Relaxed crystal structures

KCuAlO3 (Pmma), relaxed in r2SCAN+U:
{"group": "Pmma", "cell": {"a": 6.776, "b": 2.929, "c": 8.551}, "sites": [["Cu", "2c", 0, 0, 0.5], ["Al", "2f", 0.25, 0.5, 0.235], ["K", "2f", 0.25, 0.5, 0.8534], ["O", "2e", 0.25, 0, 0.1186], ["O", "4j", 0.0347, 0.5, 0.3518]]}
